Relaxed structures: MoS2 on WSSe

In the stack, the two sheets are strained by up to about 3% to share a cell.

The stack (Mo7S21Se7W7), relaxed in r2SCAN+rVV10:
42
Lattice="8.4825 0 0 -4.2413 7.3461 0 0 0 23.839" pbc="T T F"
S 3.636 0.7 6.988
S 0.605 1.748 6.988
S 6.058 2.799 6.988
S 3.03 3.847 6.988
S 0 4.898 6.988
S -3.03 5.948 6.987
S 2.424 6.996 6.988
W -0.001 0 8.528
W 5.453 1.049 8.53
W 2.423 2.099 8.53
W -0.606 3.149 8.529
W 4.848 4.197 8.529
W 1.818 5.247 8.529
W -1.211 6.297 8.529
Se 3.634 0.702 10.244
Se 0.603 1.75 10.242
Se 6.06 2.798 10.245
Se 3.031 3.847 10.244
Se 0.001 4.898 10.245
Se -3.028 5.948 10.238
Se 2.423 6.993 10.242
S 6.976 0.522 13.738
S 1.526 1.569 13.738
S 4.55 2.618 13.734
S -0.903 3.666 13.735
S 2.127 4.72 13.736
S -3.328 5.766 13.743
S -0.296 6.815 13.736
Mo 0.31 0.171 15.284
Mo 3.34 1.219 15.283
Mo 6.369 2.269 15.284
Mo 0.916 3.318 15.282
Mo 3.944 4.367 15.284
Mo -1.508 5.417 15.283
Mo 1.522 6.467 15.283
S 6.975 0.519 16.829
S 1.522 1.569 16.83
S 4.55 2.618 16.829
S -0.901 3.669 16.829
S 2.127 4.718 16.83
S -3.326 5.768 16.83
S -0.296 6.816 16.829
